Relaxed structures: TaNi6Zn

In TaNi6Zn, one Ta atom in 4 was replaced by Nb, Sn or W. All runs used one cell of 32 atoms, in which the atoms and the lattice relaxed.

TaNi6Zn (P4/mmm), relaxed in r2SCAN:
{"group": "P4/mmm", "cell": {"a": 3.609, "c": 7.038}, "sites": [["Ni", "1c", 0.5, 0.5, 0], ["Ni", "1d", 0.5, 0.5, 0.5], ["Ni", "4i", 0, 0.5, 0.2547], ["Ta", "1a", 0, 0, 0], ["Zn", "1b", 0, 0, 0.5]]}

TaNi6Zn (P4/mmm), relaxed in PBEsol:
{"group": "P4/mmm", "cell": {"a": 3.597, "c": 7.031}, "sites": [["Ni", "1c", 0.5, 0.5, 0], ["Ni", "1d", 0.5, 0.5, 0.5], ["Ni", "4i", 0, 0.5, 0.2544], ["Ta", "1a", 0, 0, 0], ["Zn", "1b", 0, 0, 0.5]]}

TaNi6Zn (P4/mmm), relaxed in HISS:
{"group": "P4/mmm", "cell": {"a": 3.595, "c": 7.023}, "sites": [["Ni", "1c", 0.5, 0.5, 0], ["Ni", "1d", 0.5, 0.5, 0.5], ["Ni", "4i", 0, 0.5, 0.2515], ["Ta", "1a", 0, 0, 0], ["Zn", "1b", 0, 0, 0.5]]}

TaNi6Zn (P4/mmm), relaxed in HSE06:
{"group": "P4/mmm", "cell": {"a": 3.611, "c": 7.055}, "sites": [["Ni", "1c", 0.5, 0.5, 0], ["Ni", "1d", 0.5, 0.5, 0.5], ["Ni", "4i", 0, 0.5, 0.2518], ["Ta", "1a", 0, 0, 0], ["Zn", "1b", 0, 0, 0.5]]}

Nb substituting for Ta in TaNi6Zn (P4/mmm), 1 in 4, relaxed in r2SCAN:
{"group": "I4/mmm", "cell": {"a": 7.22, "c": 14.074}, "sites": [["Nb", "2a", 0, 0, 0], ["Ni", "8f", 0.25, 0.25, 0.25], ["Ni", "8h", 0.2498, 0.2498, 0.5], ["Ni", "16n", 0, 0.2499, 0.3727], ["Ni", "16n", 0, 0.2502, 0.1274], ["Ta", "2b", 0, 0, 0.5], ["Ta", "4c", 0, 0.5, 0], ["Zn", "4d", 0, 0.5, 0.25], ["Zn", "4e", 0, 0, 0.2498]]}

Nb substituting for Ta in TaNi6Zn (P4/mmm), 1 in 4, relaxed in PBEsol:
{"group": "I4/mmm", "cell": {"a": 7.194, "c": 14.063}, "sites": [["Nb", "2a", 0, 0, 0], ["Ni", "8f", 0.25, 0.25, 0.25], ["Ni", "8h", 0.25, 0.25, 0.5], ["Ni", "16n", 0, 0.2499, 0.3728], ["Ni", "16n", 0, 0.2501, 0.1272], ["Ta", "2b", 0, 0, 0.5], ["Ta", "4c", 0, 0.5, 0], ["Zn", "4d", 0, 0.5, 0.25], ["Zn", "4e", 0, 0, 0.2499]]}

Sn substituting for Ta in TaNi6Zn (P4/mmm), 1 in 4, spin-polarized, relaxed in r2SCAN:
{"group": "I4/mmm", "cell": {"a": 7.23, "c": 14.125}, "sites": [["Ni", "8f", 0.25, 0.25, 0.25], ["Ni", "8h", 0.2473, 0.2473, 0.5], ["Ni", "16n", 0, 0.2503, 0.3721], ["Ni", "16n", 0, 0.253, 0.1292], ["Sn", "2a", 0, 0, 0], ["Ta", "2b", 0, 0, 0.5], ["Ta", "4c", 0, 0.5, 0], ["Zn", "4d", 0, 0.5, 0.25], ["Zn", "4e", 0, 0, 0.2506]]}

Sn substituting for Ta in TaNi6Zn (P4/mmm), 1 in 4, spin-polarized, relaxed in PBEsol:
{"group": "I4/mmm", "cell": {"a": 7.208, "c": 14.089}, "sites": [["Ni", "8f", 0.25, 0.25, 0.25], ["Ni", "8h", 0.2472, 0.2472, 0.5], ["Ni", "16n", 0, 0.2501, 0.3724], ["Ni", "16n", 0, 0.2531, 0.1289], ["Sn", "2a", 0, 0, 0], ["Ta", "2b", 0, 0, 0.5], ["Ta", "4c", 0, 0.5, 0], ["Zn", "4d", 0, 0.5, 0.25], ["Zn", "4e", 0, 0, 0.2503]]}

W substituting for Ta in TaNi6Zn (P4/mmm), 1 in 4, relaxed in r2SCAN:
{"group": "I4/mmm", "cell": {"a": 7.2, "c": 14.085}, "sites": [["Ni", "8f", 0.25, 0.25, 0.25], ["Ni", "8h", 0.2475, 0.2475, 0], ["Ni", "16n", 0, 0.2471, 0.1262], ["Ni", "16n", 0, 0.2506, 0.3733], ["Ta", "2b", 0, 0, 0.5], ["Ta", "4c", 0, 0.5, 0], ["W", "2a", 0, 0, 0], ["Zn", "4d", 0, 0.5, 0.25], ["Zn", "4e", 0, 0, 0.2511]]}

W substituting for Ta in TaNi6Zn (P4/mmm), 1 in 4, relaxed in PBEsol:
{"group": "I4/mmm", "cell": {"a": 7.176, "c": 14.075}, "sites": [["Ni", "8f", 0.25, 0.25, 0.25], ["Ni", "8h", 0.2476, 0.2476, 0], ["Ni", "16n", 0, 0.2471, 0.126], ["Ni", "16n", 0, 0.2506, 0.3734], ["Ta", "2b", 0, 0, 0.5], ["Ta", "4c", 0, 0.5, 0], ["W", "2a", 0, 0, 0], ["Zn", "4d", 0, 0.5, 0.25], ["Zn", "4e", 0, 0, 0.251]]}

W substituting for Ta in TaNi6Zn (P4/mmm), 1 in 4, relaxed in HISS:
{"group": "I4/mmm", "cell": {"a": 7.163, "c": 14.082}, "sites": [["Ni", "8f", 0.25, 0.25, 0.25], ["Ni", "8h", 0.2474, 0.2474, 0], ["Ni", "16n", 0, 0.2468, 0.1245], ["Ni", "16n", 0, 0.2506, 0.375], ["Ta", "2b", 0, 0, 0.5], ["Ta", "4c", 0, 0.5, 0], ["W", "2a", 0, 0, 0], ["Zn", "4d", 0, 0.5, 0.25], ["Zn", "4e", 0, 0, 0.2511]]}

W substituting for Ta in TaNi6Zn (P4/mmm), 1 in 4, relaxed in HSE06:
{"group": "I4/mmm", "cell": {"a": 7.197, "c": 14.143}, "sites": [["Ni", "8f", 0.25, 0.25, 0.25], ["Ni", "8h", 0.2475, 0.2475, 0], ["Ni", "16n", 0, 0.2468, 0.1246], ["Ni", "16n", 0, 0.2506, 0.3748], ["Ta", "2b", 0, 0, 0.5], ["Ta", "4c", 0, 0.5, 0], ["W", "2a", 0, 0, 0], ["Zn", "4d", 0, 0.5, 0.25], ["Zn", "4e", 0, 0, 0.2511]]}
